Relaxed structures from a DFT study of CoCp2 adsorbed on bare Ru(0001)

They can include metastable forms and reference structures, such as a clean host or a free molecule. Learned potentials proposed many of the starting structures, and made any amorphous part.

A slab (C10CoH10Ru64, net moment 1.5 μB), relaxed in r2SCAN+rVV10 with the first 32 atoms held:
85
Lattice="10.788 0 0 -5.394 9.3427 0 0 0 27" pbc="T T F"
Ru 0 1.557 5
Ru 2.697 1.557 5
Ru 5.394 1.557 5
Ru 8.091 1.557 5
Ru -1.349 3.893 5
Ru 1.349 3.893 5
Ru 4.045 3.893 5
Ru 6.743 3.893 5
Ru -2.697 6.229 5
Ru 0 6.229 5
Ru 2.697 6.229 5
Ru 5.394 6.229 5
Ru -4.045 8.564 5
Ru -1.349 8.564 5
Ru 1.349 8.564 5
Ru 4.045 8.564 5
Ru 1.349 0.779 7.126
Ru 4.045 0.779 7.126
Ru 6.743 0.779 7.126
Ru 9.44 0.779 7.126
Ru 0 3.114 7.126
Ru 2.697 3.114 7.126
Ru 5.394 3.114 7.126
Ru 8.091 3.114 7.126
Ru -1.349 5.45 7.126
Ru 1.349 5.45 7.126
Ru 4.045 5.45 7.126
Ru 6.743 5.45 7.126
Ru -2.697 7.786 7.126
Ru 0 7.786 7.126
Ru 2.697 7.786 7.126
Ru 5.394 7.786 7.126
Ru 0.014 1.555 9.246
Ru 2.7 1.554 9.248
Ru 1.357 3.887 9.24
Ru -2.689 6.222 9.242
Ru 0.006 6.224 9.241
Ru 2.707 6.224 9.239
Ru 5.4 6.221 9.242
Ru -4.038 8.562 9.235
Ru -1.346 8.558 9.248
Ru 4.058 8.556 9.247
Ru 5.403 1.554 9.253
Ru 8.099 1.554 9.255
Ru -1.337 3.889 9.253
Ru 4.051 3.89 9.251
Ru 6.751 3.885 9.254
Ru 1.357 8.557 9.252
Ru 4.084 0.804 11.28
Ru 6.748 0.768 11.297
Ru 9.413 0.804 11.28
Ru 0 3.138 11.292
Ru 2.707 3.137 11.293
Ru 5.395 3.117 11.299
Ru 8.102 3.118 11.299
Ru -1.323 5.428 11.291
Ru 4.028 5.426 11.291
Ru 6.746 5.398 11.289
Ru 1.351 5.453 11.302
Ru -2.674 7.784 11.324
Ru 0.027 7.78 11.289
Ru 2.677 7.781 11.289
Ru 5.382 7.781 11.321
Ru 1.355 0.794 11.366
C -4.029 7.31 13.55
C 5.557 8.136 13.546
C 0.607 0.189 13.621
C 2.058 0.211 13.62
C -2.852 8.17 13.551
H 6.773 6.239 13.716
H -0.033 1.028 13.853
H 2.672 1.066 13.862
H 4.58 7.793 13.857
H -1.866 7.855 13.863
Co -4.051 8.499 15.288
H 6.829 6.17 16.913
C 0.582 0.057 17.017
C 2.012 0.118 17.023
H -0.087 0.904 17.023
H 2.607 1.018 17.031
C -4.005 7.247 16.956
H 4.584 7.657 16.958
H -1.847 7.841 16.975
C 5.594 8.034 16.989
C -2.886 8.132 16.998

A slab (C10CoH10Ru64, net moment 0.2 μB), relaxed in r2SCAN+rVV10 with the first 32 atoms held:
85
Lattice="10.788 0 0 -5.394 9.3427 0 0 0 27" pbc="T T F"
Ru 0 1.557 5
Ru 2.697 1.557 5
Ru 5.394 1.557 5
Ru 8.091 1.557 5
Ru -1.349 3.893 5
Ru 1.349 3.893 5
Ru 4.045 3.893 5
Ru 6.743 3.893 5
Ru -2.697 6.229 5
Ru 0 6.229 5
Ru 2.697 6.229 5
Ru 5.394 6.229 5
Ru -4.045 8.564 5
Ru -1.349 8.564 5
Ru 1.349 8.564 5
Ru 4.045 8.564 5
Ru 1.349 0.779 7.126
Ru 4.045 0.779 7.126
Ru 6.743 0.779 7.126
Ru 9.44 0.779 7.126
Ru 0 3.114 7.126
Ru 2.697 3.114 7.126
Ru 5.394 3.114 7.126
Ru 8.091 3.114 7.126
Ru -1.349 5.45 7.126
Ru 1.349 5.45 7.126
Ru 4.045 5.45 7.126
Ru 6.743 5.45 7.126
Ru -2.697 7.786 7.126
Ru 0 7.786 7.126
Ru 2.697 7.786 7.126
Ru 5.394 7.786 7.126
Ru 0.008 1.552 9.243
Ru 2.707 1.552 9.244
Ru 5.403 1.552 9.246
Ru 8.1 1.553 9.246
Ru -1.341 3.888 9.246
Ru 1.357 3.889 9.243
Ru 4.055 3.888 9.246
Ru 6.751 3.888 9.247
Ru -2.688 6.223 9.245
Ru 0.009 6.223 9.247
Ru 2.706 6.224 9.247
Ru 5.403 6.222 9.245
Ru -4.037 8.56 9.242
Ru -1.338 8.559 9.245
Ru 1.357 8.559 9.248
Ru 4.053 8.559 9.245
Ru 1.354 0.776 11.29
Ru 4.05 0.776 11.299
Ru 6.748 0.776 11.301
Ru 9.443 0.776 11.297
Ru 0.004 3.113 11.295
Ru 2.703 3.113 11.295
Ru 5.396 3.11 11.3
Ru 8.098 3.11 11.3
Ru -1.344 5.447 11.3
Ru 1.353 5.445 11.3
Ru 4.05 5.447 11.3
Ru 6.748 5.449 11.3
Ru -2.691 7.782 11.295
Ru 0.002 7.785 11.3
Ru 2.704 7.785 11.299
Ru 5.398 7.781 11.294
H -0.14 2.281 14.012
H 2.537 2.26 14.026
H -2.872 8.481 14
H 5.236 8.497 13.979
C 0.482 2.331 14.9
C 1.908 2.32 14.908
C -3.506 8.411 14.878
C 5.856 8.42 14.866
Co 1.178 0.689 15.899
C 0.032 2.346 16.248
C -3.075 8.37 16.232
C 5.402 8.385 16.212
C 2.343 2.328 16.261
H 4.371 8.419 16.531
H -0.998 2.321 16.57
H 3.368 2.287 16.594
H -2.05 8.391 16.568
C 1.183 2.325 17.094
C -4.238 8.373 17.061
H -4.246 8.386 18.141
H 1.177 2.29 18.173

A slab (C10CoH10Ru64, net moment 0.8 μB), relaxed in rev-vdW-DF2 with the first 32 atoms held:
85
Lattice="10.8452 0 0 -5.4226 9.3922 0 0 0 27.1431" pbc="T T F"
Ru 0 1.565 5.026
Ru 2.711 1.565 5.026
Ru 5.423 1.565 5.026
Ru 8.134 1.565 5.026
Ru -1.356 3.914 5.026
Ru 1.356 3.914 5.026
Ru 4.066 3.914 5.026
Ru 6.779 3.914 5.026
Ru -2.711 6.262 5.026
Ru 0 6.262 5.026
Ru 2.711 6.262 5.026
Ru 5.423 6.262 5.026
Ru -4.066 8.609 5.026
Ru -1.356 8.609 5.026
Ru 1.356 8.609 5.026
Ru 4.066 8.609 5.026
Ru 1.356 0.783 7.164
Ru 4.066 0.783 7.164
Ru 6.779 0.783 7.164
Ru 9.49 0.783 7.164
Ru 0 3.131 7.164
Ru 2.711 3.131 7.164
Ru 5.423 3.131 7.164
Ru 8.134 3.131 7.164
Ru -1.356 5.479 7.164
Ru 1.356 5.479 7.164
Ru 4.066 5.479 7.164
Ru 6.779 5.479 7.164
Ru -2.711 7.827 7.164
Ru 0 7.827 7.164
Ru 2.711 7.827 7.164
Ru 5.423 7.827 7.164
Ru 0.009 1.561 9.296
Ru 2.719 1.563 9.292
Ru 5.431 1.562 9.3
Ru 8.14 1.562 9.301
Ru -1.347 3.912 9.296
Ru 1.363 3.91 9.287
Ru 4.072 3.912 9.296
Ru 6.785 3.912 9.3
Ru -2.705 6.266 9.296
Ru 0.005 6.259 9.288
Ru 2.719 6.259 9.287
Ru 5.426 6.264 9.294
Ru -4.063 8.602 9.29
Ru -1.349 8.605 9.292
Ru 1.363 8.604 9.298
Ru 4.073 8.602 9.292
Ru 4.114 0.802 11.345
Ru 9.453 0.794 11.342
Ru 6.778 5.437 11.339
Ru 1.36 0.799 11.371
Ru 6.781 0.775 11.36
Ru 5.422 3.131 11.358
Ru 8.144 3.133 11.358
Ru -0.003 3.151 11.351
Ru 2.72 3.152 11.352
Ru -1.338 5.464 11.35
Ru 1.356 5.475 11.361
Ru 4.053 5.462 11.352
Ru -2.694 7.819 11.413
Ru 0.027 7.814 11.352
Ru 2.689 7.814 11.353
Ru 5.409 7.818 11.432
C 5.548 8.83 13.643
C -2.935 9.005 13.61
C 1.244 0.385 13.661
C 6.1 7.474 13.674
C -3.279 7.581 13.669
H 3.476 0.026 13.812
H 1.167 1.445 13.9
H -2.599 6.778 13.943
H 4.519 9.094 13.881
H 5.552 6.577 13.95
Co -4.059 8.579 15.332
H 3.494 0.148 16.945
H 1.156 1.512 16.944
C 1.265 0.432 16.991
H -2.506 6.894 17.006
C 6.195 7.564 17.046
C -3.229 7.706 17.023
C 5.619 8.874 17.025
C -2.923 9.103 16.989
H 4.558 9.106 17.012
H 5.647 6.625 17.05

A slab (C10CoH10Ru64, net moment 0.3 μB), relaxed in vdW-DF2 with the first 32 atoms held:
85
Lattice="11.1785 0 0 -5.5893 9.6809 0 0 0 27.9774" pbc="T T F"
Ru 0 1.613 5.181
Ru 2.795 1.613 5.181
Ru 5.589 1.613 5.181
Ru 8.384 1.613 5.181
Ru -1.398 4.034 5.181
Ru 1.398 4.034 5.181
Ru 4.191 4.034 5.181
Ru 6.987 4.034 5.181
Ru -2.795 6.455 5.181
Ru 0 6.455 5.181
Ru 2.795 6.455 5.181
Ru 5.589 6.455 5.181
Ru -4.191 8.874 5.181
Ru -1.398 8.874 5.181
Ru 1.398 8.874 5.181
Ru 4.191 8.874 5.181
Ru 1.398 0.807 7.384
Ru 4.191 0.807 7.384
Ru 6.987 0.807 7.384
Ru 9.782 0.807 7.384
Ru 0 3.227 7.384
Ru 2.795 3.227 7.384
Ru 5.589 3.227 7.384
Ru 8.384 3.227 7.384
Ru -1.398 5.647 7.384
Ru 1.398 5.647 7.384
Ru 4.191 5.647 7.384
Ru 6.987 5.647 7.384
Ru -2.795 8.068 7.384
Ru 0 8.068 7.384
Ru 2.795 8.068 7.384
Ru 5.589 8.068 7.384
Ru 0.007 1.61 9.579
Ru 2.8 1.61 9.58
Ru 5.596 1.61 9.58
Ru 8.39 1.611 9.58
Ru -1.391 4.03 9.581
Ru 1.403 4.032 9.579
Ru 4.198 4.03 9.58
Ru 6.993 4.03 9.58
Ru 0.007 6.45 9.58
Ru -2.788 6.451 9.579
Ru 2.8 6.45 9.579
Ru 5.595 6.452 9.579
Ru -4.186 8.871 9.574
Ru -1.392 8.87 9.58
Ru 1.403 8.871 9.581
Ru 4.199 8.87 9.579
Ru 1.401 0.822 11.705
Ru 4.201 0.809 11.703
Ru 6.989 0.801 11.707
Ru 9.779 0.81 11.7
Ru 0.002 3.227 11.707
Ru 2.797 3.226 11.707
Ru 5.589 3.228 11.707
Ru 8.39 3.228 11.707
Ru -1.395 5.645 11.707
Ru 1.4 5.646 11.709
Ru 4.193 5.644 11.706
Ru 6.991 5.639 11.703
Ru -2.778 8.06 11.704
Ru 0.002 8.066 11.707
Ru 2.795 8.067 11.706
Ru 5.576 8.057 11.706
C 0.5 0.101 14.997
C 1.932 0.169 15.017
H -0.174 0.943 15.002
H 2.524 1.07 15.042
H 6.959 6.534 14.998
C -4.271 7.612 14.996
H 4.701 8.018 14.976
H -2.111 8.222 15.044
C 5.709 8.398 14.975
C -3.15 8.507 15.016
Co -4.354 8.82 16.74
H -0.248 0.912 18.446
H 4.65 7.983 18.423
C 0.432 0.076 18.473
C 1.863 0.155 18.504
H 2.447 1.061 18.503
H 6.918 6.519 18.458
C -4.32 7.595 18.48
H -2.167 8.223 18.509
C 5.654 8.372 18.462
C -3.209 8.5 18.507
